Relaxed point defects in KAgTeS3 (P21/c)

Each is one defect in a periodic cell, named by the atoms that it adds and removes. Nearby atoms may have rearranged, and its site needn't be the most stable one. Unless it was free, the lattice is the bulk crystal's, which may come from another functional.

P in place of one S atom (Ag12K12PS35Te12, charge -1), loosely relaxed in r2SCAN+rVV10:
72
Lattice="0 -10.5793 0 -9.6836 0 8.0526 -12.2271 0 -8.0627" pbc="T T T"
K -12.546 -2.702 -7.093
P -10.253 -7.975 -6.366
Te -9.829 -10.335 -6.255
K -13.088 -8.096 -4.957
S -11.664 -0.566 -4.834
S -11.655 -4.766 -4.374
Ag -10.28 -2.595 -4.197
Ag -9.237 -8.044 -4.099
Ag -16.521 -7.954 -3.906
S -15.142 -5.809 -3.69
S -7.837 -5.846 -3.665
S -15.228 -10.065 -3.26
S -7.877 -10.023 -3.118
K -6.51 -2.581 -3.081
K -13.732 -2.514 -3.08
S -11.3 -7.753 -2.282
S -4.065 -7.759 -2.314
S -18.586 -7.75 -2.32
Te -18.246 -5.389 -2.187
Te -10.927 -5.394 -2.226
Te -3.678 -5.399 -2.214
Te -17.056 -0.079 -1.825
Te -9.741 -0.082 -1.805
S -16.663 -2.443 -1.741
S -9.378 -2.448 -1.707
K -14.259 -7.796 -0.999
K -6.989 -7.796 -0.963
S -20.088 -4.777 -0.825
S -12.772 -4.768 -0.827
S -5.507 -4.76 -0.823
S -20.168 -0.572 -0.418
S -12.851 -0.549 -0.361
S -5.569 -0.538 -0.35
Ag -18.779 -2.664 -0.115
Ag -11.475 -2.688 -0.129
Ag -4.185 -2.675 -0.147
Ag -3.107 -7.906 0.125
Ag -10.425 -7.896 0.16
S -1.741 -10.055 0.317
S -16.267 -10.009 0.291
Ag -17.858 -7.978 0.32
S -9.071 -10.056 0.396
S -16.38 -5.826 0.81
S -1.804 -5.825 0.822
S -9.091 -5.815 0.852
K -14.997 -2.725 0.949
K -7.663 -2.725 0.975
S -12.554 -8.127 1.709
S -5.22 -8.12 1.7
Te -12.166 -10.49 1.805
Te -4.843 -10.483 1.811
Te -18.231 -5.236 2.205
Te -10.941 -5.191 2.219
Te -3.632 -5.192 2.207
S -17.875 -2.849 2.304
S -10.557 -2.831 2.335
S -3.257 -2.829 2.296
K -15.476 -8.071 3.038
K -8.11 -8.01 3.081
S -14.003 -0.543 3.196
S -6.677 -0.524 3.2
S -14.059 -4.768 3.67
S -6.736 -4.755 3.699
Ag -12.689 -2.626 3.88
Ag -5.358 -2.615 3.886
Ag -11.643 -7.96 4.158
S -10.245 -5.834 4.388
S -10.349 -10.075 4.787
K -8.807 -2.516 5.049
Te -12.154 -0.117 6.217
S -11.762 -2.477 6.327
K -9.295 -7.923 7.013

P in place of one S atom (Ag12K12PS35Te12, charge +1), loosely relaxed in r2SCAN+rVV10:
72
Lattice="0 -10.5793 0 -9.6836 0 8.0526 -12.2271 0 -8.0627" pbc="T T T"
K -12.562 -2.598 -7.066
P -10.519 -8.652 -5.951
S -11.328 -10.478 -5.049
K -13.291 -7.774 -4.879
S -11.674 -4.645 -4.362
Ag -9.146 -7.894 -4.114
Ag -9.95 -2.78 -4.115
Ag -16.575 -7.964 -3.814
S -15.3 -5.759 -3.64
S -7.839 -5.807 -3.605
S -15.235 -10.081 -3.224
S -7.849 -9.982 -3.148
K -6.441 -2.485 -3.059
K -13.773 -2.549 -3.048
S -18.762 -7.842 -2.357
S -11.296 -7.674 -2.33
S -4.017 -7.733 -2.254
Te -18.393 -5.454 -2.265
Te -3.668 -5.365 -2.192
Te -10.965 -5.321 -2.177
Te -17.109 -0.23 -1.98
Te -9.737 -10.55 -1.833
S -16.666 -2.557 -1.771
S -9.409 -2.345 -1.719
K -14.138 -7.862 -0.964
K -6.925 -7.776 -0.913
S -20.208 -4.888 -0.824
S -12.818 -4.737 -0.81
S -5.512 -4.737 -0.812
S -19.977 -0.662 -0.49
S -12.901 -0.48 -0.36
S -5.593 -0.506 -0.326
Ag -17.469 -7.859 -0.242
Ag -18.764 -2.919 -0.209
Ag -11.51 -2.62 -0.152
Ag -4.209 -2.645 -0.141
Ag -10.443 -7.845 0.132
Ag -3.112 -7.905 0.188
S -16.456 -10.114 0.273
S -1.753 -10.072 0.358
S -9.062 -9.99 0.36
S -9.131 -5.758 0.81
S -1.834 -5.781 0.842
S -16.372 -5.986 0.905
K -14.907 -2.824 0.961
K -7.694 -2.696 0.968
Te -18.91 -0.062 1.522
S -12.521 -8.101 1.742
Te -12.158 -10.466 1.811
Te -4.836 -10.483 1.822
S -5.214 -8.122 1.775
Te -18.256 -5.385 2.243
Te -10.969 -5.169 2.217
Te -3.689 -5.159 2.199
S -17.832 -2.979 2.215
S -10.609 -2.801 2.299
S -3.279 -2.81 2.318
K -8.207 -8.064 2.999
K -15.373 -8.075 3.146
S -14.012 -0.524 3.168
S -6.646 -0.54 3.26
S -6.851 -4.792 3.641
S -14.073 -4.75 3.694
Ag -5.412 -2.709 3.837
Ag -12.696 -2.601 3.895
Ag -11.615 -7.956 4.201
S -10.25 -5.805 4.375
S -10.318 -10.061 4.87
K -8.912 -2.61 4.977
Te -12.166 -0.097 6.239
S -11.785 -2.456 6.352
K -9.382 -7.903 7.142

P in place of one S atom (Ag12K12PS35Te12, charge +3), loosely relaxed in r2SCAN+rVV10:
72
Lattice="0 -10.5793 0 -9.6836 0 8.0526 -12.2271 0 -8.0627" pbc="T T T"
K -12.466 -2.673 -7.126
K -13.052 -7.872 -5.002
P -9.853 -9.443 -4.914
S -11.39 -0.202 -4.719
S -11.711 -4.687 -4.35
Ag -10.335 -2.515 -4.22
Ag -16.517 -7.848 -3.821
S -15.149 -5.75 -3.696
S -7.701 -5.832 -3.704
S -8.302 -10.012 -3.541
Ag -9.358 -7.512 -3.295
S -15.223 -10.009 -3.236
K -6.617 -2.678 -3.147
K -13.797 -2.488 -3.076
S -18.754 -7.789 -2.422
S -4.054 -7.75 -2.301
Te -18.377 -5.401 -2.348
Te -17.256 -0.149 -2.33
S -11.504 -7.634 -2.187
Te -3.696 -5.377 -2.242
Te -11.132 -5.236 -2.129
S -16.756 -2.427 -1.888
S -9.563 -2.371 -1.711
Te -10.17 -0.092 -1.603
K -6.874 -7.768 -0.884
K -14.225 -7.73 -0.898
S -20.187 -4.855 -0.887
S -5.531 -4.738 -0.849
S -13.003 -4.646 -0.793
Ag -17.454 -7.771 -0.354
Ag -18.817 -2.819 -0.42
S -19.98 -0.391 -0.41
S -12.735 -0.428 -0.368
Ag -4.216 -2.673 -0.179
S -5.596 -0.518 -0.222
Ag -3.068 -7.856 0.084
Ag -11.615 -2.745 0.075
Ag -10.399 -7.841 0.187
S -16.414 -9.968 0.29
S -9.038 -10.007 0.317
S -1.741 -10.061 0.36
S -16.381 -5.874 0.793
S -9.144 -5.75 0.792
S -1.709 -5.81 0.777
K -15.078 -2.771 0.941
K -7.699 -2.772 0.929
Te -18.381 -0.319 1.316
Te -4.625 -10.422 1.798
S -12.492 -8.088 1.766
S -5.139 -8.108 1.764
Te -12.092 -10.42 1.911
Te -3.546 -5.169 2.149
Te -18.294 -5.537 2.167
S -18.157 -3.152 2.152
S -3.148 -2.806 2.235
Te -10.949 -5.163 2.257
S -10.563 -2.795 2.358
K -8.167 -7.994 2.98
K -15.383 -8.077 3.076
S -13.994 -0.549 3.107
S -6.421 -0.503 3.415
S -14.058 -4.753 3.631
S -6.883 -4.785 3.561
Ag -5.305 -2.871 3.553
Ag -12.716 -2.616 3.919
Ag -11.613 -7.933 4.249
S -10.224 -5.815 4.403
S -10.314 -10.059 4.873
K -8.881 -2.566 4.975
Te -12.147 -0.129 6.242
S -11.768 -2.475 6.344
K -9.365 -7.853 7.087

P in place of one S atom (Ag12K12PS35Te12, atomic moments summing to 0.6 μB), loosely relaxed in r2SCAN+rVV10:
72
Lattice="0 -10.5793 0 -9.6836 0 8.0526 -12.2271 0 -8.0627" pbc="T T T"
K -12.484 -2.44 -7.056
P -11.048 -9.531 -5.387
K -13.303 -7.545 -4.829
S -11.643 -4.714 -4.359
S -11.712 -0.572 -4.332
Ag -10.167 -2.554 -4.206
Ag -9.416 -8.142 -4.045
Ag -16.573 -7.922 -3.885
S -7.98 -6.055 -3.794
S -15.368 -5.663 -3.668
S -15.18 -10.047 -3.506
S -7.854 -10.023 -3.142
K -13.795 -2.565 -3.071
K -6.498 -2.514 -3.141
S -18.615 -7.781 -2.256
S -4.059 -7.729 -2.306
S -11.302 -7.686 -2.246
Te -18.314 -5.399 -2.203
Te -3.693 -5.364 -2.24
Te -10.903 -5.326 -2.193
Te -16.934 -0.102 -2.013
S -16.664 -2.489 -1.852
S -9.324 -2.442 -1.695
Te -9.689 -0.075 -1.747
K -14.2 -7.706 -1.051
K -6.958 -7.774 -0.96
S -5.542 -4.721 -0.878
S -20.169 -4.817 -0.82
S -12.755 -4.727 -0.819
S -19.879 -0.472 -0.52
S -12.683 -0.498 -0.405
S -5.602 -0.492 -0.392
Ag -18.791 -2.738 -0.275
Ag -4.226 -2.627 -0.214
Ag -11.429 -2.675 -0.092
S -15.921 -10.091 0.025
Ag -3.123 -7.863 0.145
Ag -17.607 -8.045 0.191
Ag -10.371 -7.889 0.187
S -1.773 -10.033 0.349
S -8.983 -10.019 0.418
S -16.451 -5.9 0.767
S -1.87 -5.731 0.789
S -9.082 -5.786 0.863
K -14.994 -2.694 0.882
K -7.653 -2.722 0.971
Te -18.733 -10.223 1.461
S -12.512 -8.101 1.708
S -5.247 -8.098 1.703
Te -12.109 -10.461 1.798
Te -4.861 -10.462 1.775
Te -18.35 -5.35 2.1
Te -10.932 -5.178 2.243
Te -3.727 -5.103 2.155
S -17.957 -2.983 2.219
S -3.295 -2.765 2.249
S -10.553 -2.815 2.347
K -15.408 -8.077 3.043
K -8.134 -8.034 3.114
S -13.988 -0.532 3.126
S -6.675 -0.518 3.192
S -14.096 -4.738 3.646
S -6.825 -4.805 3.691
Ag -5.437 -2.671 3.803
Ag -12.696 -2.602 3.892
Ag -11.631 -7.943 4.189
S -10.253 -5.808 4.414
S -10.311 -10.025 4.871
K -8.84 -2.519 5.009
Te -12.162 -0.086 6.225
S -11.755 -2.441 6.339
K -9.193 -8.038 7.262

P in place of one S atom (Ag12K12PS35Te12, charge +2, atomic moments summing to 0.6 μB), relaxed in r2SCAN+rVV10:
72
Lattice="0 -10.5793 0 -9.6836 0 8.0526 -12.2271 0 -8.0627" pbc="T T T"
K -12.535 -2.664 -7.115
P -10.513 -9.126 -5.57
K -13.235 -7.687 -4.87
S -11.488 -0.16 -4.772
S -11.614 -4.628 -4.395
Ag -10.245 -2.405 -4.264
Ag -9.171 -8.046 -3.816
Ag -16.564 -7.835 -3.738
S -7.851 -5.921 -3.69
S -15.268 -5.672 -3.649
S -15.281 -9.996 -3.164
S -7.783 -10.069 -3.123
K -6.511 -2.635 -3.143
K -13.777 -2.522 -3.06
S -18.812 -7.794 -2.377
S -4.023 -7.744 -2.258
S -11.278 -7.641 -2.319
Te -18.443 -5.397 -2.316
Te -3.667 -5.374 -2.216
Te -10.921 -5.268 -2.211
Te -17.284 -0.16 -2.198
S -16.736 -2.439 -1.836
S -9.415 -2.423 -1.768
Te -9.697 -0.057 -1.784
K -14.083 -7.792 -0.937
K -6.889 -7.796 -0.865
S -20.261 -4.842 -0.877
S -12.783 -4.713 -0.852
S -5.51 -4.736 -0.831
Ag -17.423 -7.743 -0.36
S -19.978 -0.546 -0.421
S -12.926 -0.461 -0.359
Ag -18.782 -2.886 -0.328
Ag -11.518 -2.594 -0.157
Ag -4.238 -2.632 -0.191
S -5.607 -0.486 -0.176
Ag -10.42 -7.893 0.14
Ag -3.098 -7.876 0.159
S -1.776 -10.079 0.401
S -16.521 -9.996 0.363
S -9.043 -10.038 0.396
S -16.322 -5.911 0.828
S -9.138 -5.78 0.783
S -1.799 -5.774 0.817
K -14.97 -2.776 0.937
K -7.712 -2.751 0.948
Te -18.577 -0.176 1.441
Te -12.182 -10.481 1.824
S -12.488 -8.112 1.759
S -5.164 -8.096 1.826
Te -4.677 -10.423 1.872
Te -18.258 -5.472 2.166
Te -10.969 -5.184 2.2
Te -3.649 -5.126 2.17
S -18.007 -3.104 2.187
S -10.621 -2.812 2.277
S -3.219 -2.777 2.27
K -8.215 -8.049 2.988
K -15.342 -8.056 3.115
S -14.024 -0.535 3.193
S -6.48 -0.488 3.449
S -6.915 -4.777 3.581
S -14.065 -4.778 3.665
Ag -5.365 -2.829 3.653
Ag -12.711 -2.619 3.889
Ag -11.603 -7.954 4.221
S -10.249 -5.802 4.363
S -10.299 -10.044 4.93
K -8.945 -2.572 4.939
S -11.797 -2.46 6.345
Te -12.16 -0.106 6.259
K -9.371 -7.907 7.219
